Relaxed structures: I4/m Hf5Te4(110) on I4/m Ti5Te4(110)

2 cells of Hf5Te4(110) on 2 of Ti5Te4(110), with [001] along [1-1-1]; the film is strained by −1.7% and −4.1% in the plane and +2.3% along its normal. The learned potential PET-MAD placed the film on the substrate, for up to three pairs of terminations. DFT then relaxed up to 6 Å on each side of the interface, with the rest of the substrate held and the rest of the film rigid, and the same atoms of each slab alone.

The interface (20 Hf, 32 Te and 20 Ti atoms), relaxed in r2SCAN+rVV10:
72
Lattice="-1.8688 7.1785 0 -7.4753 0 0 0 0 40.32" pbc="T T F"
Te -5.607 5.594 6.551
Te -1.87 5.594 6.551
Ti -5.609 0.383 7.075
Ti -1.871 0.383 7.075
Te -7.476 2.398 7.333
Te -3.739 2.398 7.333
Ti -7.474 4.888 8.524
Ti -3.737 4.888 8.524
Ti -5.607 7.144 9.037
Ti -1.869 7.144 9.037
Ti -5.606 2.22 9.408
Ti -1.868 2.22 9.408
Te -5.607 4.725 10.584
Te -1.869 4.725 10.584
Ti -7.475 6.724 11.199
Ti -3.738 6.724 11.199
Te -7.475 1.59 11.4
Te -3.738 1.59 11.4
Te -7.475 5.589 13.732
Te -3.738 5.589 13.732
Ti -7.475 0.455 13.933
Ti -3.738 0.455 13.933
Te -1.884 2.454 14.472
Te -5.592 2.432 14.568
Ti -5.601 5.005 15.743
Ti -1.861 4.964 15.746
Ti -1.843 0.037 16.097
Ti -7.51 7.157 16.166
Ti -7.545 2.312 16.493
Ti -3.666 2.334 16.557
Te -3.705 4.876 17.793
Te -7.471 4.739 17.854
Ti -5.697 6.79 18.301
Te -5.652 1.703 18.363
Te -1.824 1.569 18.454
Ti -9.198 6.724 18.533
Hf -7.052 4.994 20.858
Te -3.45 0.004 21.059
Hf -6.014 1.242 21.103
Te -4.497 3.671 21.065
Te -2.006 6.172 21.565
Te -0.956 2.645 21.664
Hf -3.364 2.016 23.155
Hf -4.284 5.584 23.205
Hf -7.058 6.762 23.514
Hf -6.119 3.233 23.581
Hf -0.405 0.842 23.894
Hf -1.36 4.425 23.899
Te -2.815 0.242 25.362
Te -3.731 3.814 25.401
Hf -5.255 1.526 26.057
Te -7.828 2.771 26.116
Hf -6.19 5.115 26.057
Te -8.762 6.36 26.116
Te -3.963 1.862 28.63
Te -4.897 5.452 28.63
Hf -6.533 3.114 28.692
Hf -7.468 6.703 28.692
Te -0.544 0.823 29.42
Te -1.478 4.412 29.42
Hf -2.948 0.212 30.835
Hf -3.882 3.802 30.835
Hf -5.667 1.426 31.182
Hf -6.602 5.015 31.182
Hf -0.922 2.637 31.655
Hf -1.857 6.226 31.655
Te -3.28 2.045 33.129
Te -4.214 5.634 33.129
Hf -5.771 3.316 33.446
Hf -6.706 6.905 33.446
Te -7.335 0.995 33.842
Te -8.269 4.584 33.842

The slab of I4/m Ti5Te4(110) alone (16 Te and 20 Ti atoms), relaxed in r2SCAN+rVV10:
36
Lattice="-1.8688 7.1785 0 -7.4753 0 0 0 0 25.6" pbc="T T F"
Te -5.607 5.594 6.786
Te -1.87 5.594 6.786
Ti -5.609 0.383 7.309
Ti -1.871 0.383 7.309
Te -7.476 2.398 7.567
Te -3.739 2.398 7.567
Ti -7.474 4.888 8.758
Ti -3.737 4.888 8.758
Ti -5.607 7.144 9.272
Ti -1.869 7.144 9.272
Ti -5.606 2.22 9.643
Ti -1.868 2.22 9.643
Te -5.607 4.725 10.819
Te -1.869 4.725 10.819
Ti -7.475 6.724 11.434
Ti -3.738 6.724 11.434
Te -7.475 1.59 11.635
Te -3.738 1.59 11.635
Te -7.475 5.589 13.967
Te -3.738 5.589 13.967
Ti -7.475 0.455 14.168
Ti -3.738 0.455 14.168
Te -5.612 2.442 14.803
Te -1.874 2.442 14.803
Ti -5.606 4.943 15.962
Ti -1.869 4.943 15.962
Ti -5.605 0.02 16.344
Ti -1.867 0.02 16.344
Ti -7.483 2.309 16.845
Ti -3.745 2.309 16.845
Te -7.475 4.778 18.029
Te -3.738 4.778 18.029
Ti -5.604 6.767 18.272
Ti -1.866 6.767 18.272
Te -5.615 1.567 18.817
Te -1.878 1.567 18.817

The strained slab of I4/m Hf5Te4(110) alone (20 Hf and 16 Te atoms), relaxed in r2SCAN+rVV10:
36
Lattice="-1.8688 7.1785 0 -7.4753 0 0 0 0 25.92" pbc="T T F"
Te -3.505 0.041 6.487
Te -4.438 3.631 6.487
Hf -6.021 1.316 6.891
Hf -6.955 4.903 6.891
Te -1.031 2.59 7.216
Te -1.964 6.18 7.216
Hf -3.357 1.996 8.704
Hf -4.292 5.586 8.704
Hf -6.128 3.205 9.157
Hf -7.062 6.794 9.157
Hf -0.44 0.83 9.486
Hf -1.374 4.42 9.486
Te -2.815 0.225 10.924
Te -3.749 3.814 10.922
Hf -5.258 1.518 11.634
Hf -6.193 5.107 11.634
Te -7.831 2.763 11.693
Te -8.765 6.352 11.693
Te -3.966 1.855 14.207
Te -4.9 5.444 14.207
Hf -6.536 3.106 14.268
Hf -7.471 6.695 14.268
Te -0.547 0.815 14.997
Te -1.481 4.404 14.997
Hf -2.95 0.204 16.412
Hf -3.885 3.794 16.412
Hf -5.67 1.418 16.759
Hf -6.604 5.007 16.759
Hf -0.925 2.629 17.232
Hf -1.86 6.219 17.232
Te -3.283 2.037 18.705
Te -4.217 5.626 18.705
Hf -5.774 3.308 19.023
Hf -6.708 6.897 19.023
Te -7.338 0.987 19.419
Te -8.272 4.576 19.419
